Relaxed structures: C2/m CuAl(11-2) on Fm-3m RbI(100)

3 cells of CuAl(11-2) on 6 of RbI(100), with [111] along [011]; the film is strained by +2.7% and −3.2% in the plane and +0.3% along its normal. The learned potential PET-MAD placed the film on the substrate, for up to three pairs of terminations. DFT then relaxed up to 6 Å on each side of the interface, with the rest of the substrate held and the rest of the film rigid, and the same atoms of each slab alone.

The strained slab of C2/m CuAl(11-2) alone (75 Al and 75 Cu atoms), relaxed in r2SCAN+rVV10:
150
Lattice="10.3452 0 0 0 15.5178 0 0 0 25.6" pbc="T T F"
Cu 0.267 3.543 7.006
Cu 7.163 8.715 7.006
Cu 3.716 13.887 7.006
Al 2.495 2.818 7.23
Al 9.392 7.992 7.229
Al 5.944 13.164 7.229
Al 5.264 0.294 7.284
Al 8.623 2.151 7.295
Al 1.817 5.467 7.281
Al 5.175 7.321 7.294
Al 8.714 10.64 7.282
Al 1.727 12.496 7.296
Cu 4.235 4.814 7.416
Cu 0.788 9.986 7.416
Cu 7.684 15.159 7.417
Cu 0.542 1.183 7.67
Cu 7.441 6.356 7.671
Cu 3.992 11.528 7.67
Al 6.581 3.986 7.78
Al 3.134 9.158 7.78
Al 10.03 14.331 7.781
Al 2.721 0.198 8.146
Al 9.621 5.373 8.147
Al 6.173 10.546 8.148
Cu 4.548 2.464 8.26
Cu 1.1 7.636 8.259
Cu 7.997 12.809 8.259
Cu 6.756 1.613 8.753
Cu 3.308 6.785 8.753
Cu 10.205 11.957 8.753
Cu 8.933 0.734 9.378
Al 0.251 2.946 9.423
Cu 5.485 5.907 9.378
Al 7.147 8.118 9.424
Cu 2.036 11.079 9.378
Al 3.7 13.29 9.424
Al 3.481 4.388 9.706
Al 0.033 9.561 9.705
Al 6.93 14.734 9.706
Cu 2.538 2.042 9.869
Cu 9.434 7.215 9.869
Cu 5.987 12.387 9.87
Al 0.74 0.197 10.04
Al 7.638 5.368 10.039
Al 4.189 10.541 10.039
Cu 5.868 3.483 10.224
Cu 2.419 8.655 10.223
Cu 9.316 13.828 10.223
Al 4.88 1.098 10.333
Al 1.432 6.27 10.333
Al 8.329 11.443 10.333
Al 8.181 2.613 10.714
Al 4.733 7.785 10.714
Al 1.285 12.958 10.714
Cu 9.776 4.777 10.772
Cu 6.327 9.949 10.772
Cu 2.878 15.121 10.772
Cu 1.671 3.966 11.343
Cu 8.568 9.139 11.343
Cu 5.119 14.312 11.343
Al 8.927 0.102 11.894
Cu 3.885 3.119 11.86
Al 5.478 5.275 11.894
Cu 0.437 8.292 11.86
Al 2.03 10.447 11.894
Cu 7.334 13.465 11.861
Al 1.866 1.629 12.266
Al 8.762 6.802 12.266
Al 5.314 11.974 12.266
Cu 7.842 4.398 12.422
Cu 4.394 9.571 12.422
Cu 0.945 14.743 12.422
Al 6.025 2.53 12.581
Al 2.577 7.702 12.581
Al 9.474 12.875 12.581
Cu 4.205 0.661 12.741
Cu 0.757 5.834 12.741
Cu 7.654 11.007 12.741
Al 10.181 3.431 12.897
Al 6.733 8.604 12.897
Al 3.284 13.776 12.897
Cu 8.152 1.931 13.293
Al 3.087 4.951 13.267
Cu 4.704 7.104 13.293
Al 9.984 10.123 13.267
Cu 1.255 12.276 13.293
Al 6.536 15.296 13.267
Cu 0.033 1.108 13.818
Cu 6.929 6.28 13.818
Cu 3.481 11.453 13.818
Cu 2.271 0.286 14.356
Al 3.87 2.459 14.424
Cu 9.168 5.459 14.356
Al 0.422 7.632 14.424
Cu 5.72 10.632 14.356
Al 7.319 12.804 14.424
Al 7.139 3.974 14.805
Al 3.691 9.147 14.805
Al 0.242 14.319 14.805
Cu 6.187 1.559 14.917
Cu 2.739 6.731 14.917
Cu 9.636 11.904 14.917
Al 0.949 4.888 15.124
Al 7.846 10.061 15.124
Al 4.397 15.234 15.124
Cu 9.494 3.002 15.239
Cu 6.046 8.175 15.239
Cu 2.598 13.347 15.239
Al 8.557 0.624 15.418
Al 5.108 5.796 15.418
Al 1.66 10.969 15.418
Al 1.452 2.134 15.724
Al 8.349 7.306 15.724
Al 4.901 12.479 15.724
Cu 3.089 4.283 15.812
Cu 9.986 9.456 15.812
Cu 6.537 14.628 15.812
Cu 5.284 3.412 16.379
Cu 1.835 8.584 16.379
Cu 8.732 13.757 16.379
Cu 7.532 2.62 16.869
Al 9.152 4.754 16.896
Cu 4.084 7.792 16.869
Al 5.704 9.926 16.896
Cu 0.635 12.965 16.869
Al 2.255 15.099 16.896
Al 5.619 1.087 17.372
Al 2.171 6.26 17.372
Al 9.068 11.432 17.372
Cu 1.12 3.871 17.458
Cu 8.017 9.044 17.458
Cu 4.569 14.216 17.458
Cu 7.879 0.235 17.745
Cu 4.431 5.408 17.745
Cu 0.982 10.58 17.745
Al 9.612 2.183 17.805
Al 6.164 7.355 17.805
Al 2.715 12.528 17.805
Al 6.73 4.73 17.914
Al 3.281 9.903 17.914
Al 10.178 15.076 17.914
Al 3.442 3.006 18
Al 10.339 8.178 18
Al 6.891 13.351 18
Cu 1.462 1.486 18.168
Cu 8.359 6.658 18.168
Cu 4.91 11.831 18.168
Cu 3.648 0.651 18.592
Cu 0.2 5.824 18.592
Cu 7.096 10.996 18.592
